Relaxed structures from a DFT study of gaseous Al(SiCl3)Cl2; name: dichloro(trichlorosilyl)aluminium

They can include metastable forms and fragments. An ion may have rearranged or come apart. Learned potentials proposed many of the starting structures.

The neutral form of Al(SiCl3)Cl2 (1 Al, 5 Cl and 1 Si atoms, singlet), relaxed in ωB97X-D3(BJ):
7
pbc="F F F"
Al -0.897 -0.651 0.84
Cl 0.25 2.468 -0.686
Si 0.649 0.467 -0.634
Cl 0.543 -0.256 -2.535
Cl 2.56 0.217 0.04
Cl -2.048 -2.242 0.169
Cl -1.058 -0.002 2.805

The cation of Al(SiCl3)Cl2 (1 Al, 5 Cl and 1 Si atoms, charge +1, doublet), relaxed in ωB97X-D3(BJ):
7
pbc="F F F"
Al -1.014 -0.755 1.311
Cl 1.181 2.498 -2.008
Si 0.545 0.692 -1.455
Cl 1.93 -0.747 -1.53
Cl 0.215 1 0.773
Cl -1.527 -1.758 -0.389
Cl -1.331 -0.931 3.299

The anion of Al(SiCl3)Cl2 (1 Al, 5 Cl and 1 Si atoms, charge -1, doublet), relaxed in ωB97X-D3(BJ):
7
pbc="F F F"
Al -1.447 -0.423 0.672
Cl 0.686 2.551 -0.363
Si 0.478 0.484 -0.573
Cl 0.311 0.227 -2.64
Cl 2.398 -0.23 -0.16
Cl -1.418 -2.568 0.294
Cl -1.008 -0.041 2.77

The neutral form of Al(SiCl3)Cl (1 Al, 4 Cl and 1 Si atoms, doublet), relaxed in ωB97X-D3(BJ):
6
pbc="F F F"
Al -1.763 -0.623 0.384
Cl 0.573 -0.284 -2.523
Si 0.421 0.066 -0.515
Cl 1.926 -0.96 0.411
Cl 0.718 2.065 -0.209
Cl -1.874 -0.264 2.453

The cation of Al(SiCl3)Cl (1 Al, 4 Cl and 1 Si atoms, charge +1, singlet), relaxed in ωB97X-D3(BJ):
6
pbc="F F F"
Al -1.224 -0.309 0.908
Cl 0.152 -0.413 -2.349
Si 0.708 0.172 -0.521
Cl 2.205 -0.907 0.246
Cl 0.98 2.146 -0.362
Cl -2.821 -0.689 2.078

The anion of Al(SiCl3)Cl (1 Al, 4 Cl and 1 Si atoms, charge -1, singlet), relaxed in ωB97X-D3(BJ):
6
pbc="F F F"
Al -2.119 -0.753 0.255
Cl 0.779 -0.213 -2.498
Si 0.297 0.028 -0.448
Cl 1.931 -0.932 0.478
Cl 0.742 2.071 -0.156
Cl -1.63 -0.2 2.369
